Relaxed surfaces of As3Zr6S6In2 (P63/m)

Miller indices refer to the conventional cell with roughly a = 6.5 Å, c = 21.3 Å. A slab's termination, or an adsorbate's site, needn't be the most stable one. Unless it was free, the lattice is the bulk crystal's, which may come from another functional.

A (0001) slab (6 As, 4 In, 12 S and 12 Zr atoms), relaxed in r2SCAN with the first 20 atoms held:
34
Lattice="6.5235 0 0 -3.2618 5.6495 0 0 0 36.3108" pbc="T T F"
As 0 0 12.828
As 3.262 1.883 12.826
As 0 3.766 12.83
Zr 2.222 0 14.395
Zr -1.111 1.924 14.395
Zr 2.151 3.725 14.395
S 1.063 1.869 15.883
S -2.174 3.794 15.883
S 1.111 5.636 15.883
In 0 0 18.155
In 0 3.766 18.155
S 1.063 1.869 20.428
S -2.174 3.794 20.428
S 1.111 5.636 20.428
Zr 2.222 0 21.916
Zr -1.111 1.924 21.916
Zr 2.151 3.725 21.916
As 0 0 23.483
As 3.262 1.883 23.485
As 0 3.766 23.481
In 3.262 1.883 7.9
S 2.168 0.025 9.773
S 5.418 1.865 9.773
S 2.199 3.76 9.773
Zr 1.106 1.926 11.259
Zr -2.146 3.729 11.259
Zr 1.041 5.644 11.259
Zr 4.291 0.004 25.053
Zr 1.12 1.931 25.053
Zr 4.374 3.714 25.053
S -1.065 1.846 26.532
S 2.195 3.804 26.532
S -1.13 5.649 26.532
In 0 0 28.422

A (0001) slab (6 As, 4 In, 12 S and 12 Zr atoms), relaxed in r2SCAN with the first 17 atoms held:
34
Lattice="6.5235 0 0 -3.2618 5.6495 0 0 0 34.0386" pbc="T T F"
Zr 4.301 0 12.123
Zr 1.111 1.925 12.123
Zr -2.15 3.725 12.123
S 2.151 0.014 13.611
S 5.436 1.856 13.611
S 2.198 3.78 13.611
In 0 0 15.883
In 3.262 1.883 15.883
S 2.151 0.014 18.155
S 5.436 1.856 18.155
S 2.198 3.78 18.155
Zr 4.301 0 19.644
Zr 1.111 1.925 19.644
Zr -2.15 3.725 19.644
As 0 0 21.211
As 3.262 1.883 21.209
As 0 3.766 21.213
S 4.359 0.002 7.515
S 1.084 1.874 7.515
S 4.343 3.774 7.515
Zr -1.091 1.898 8.897
Zr 2.163 3.756 8.897
Zr -1.073 5.645 8.897
As 0 0 10.544
As 3.262 1.883 10.519
As 0 3.766 10.519
Zr 2.233 0.015 22.726
Zr 5.394 1.926 22.726
Zr 2.158 3.708 22.726
S 1.037 1.872 24.318
S -2.159 3.815 24.318
S 1.122 5.612 24.318
In 0 3.766 26.139
In 0 0 26.172
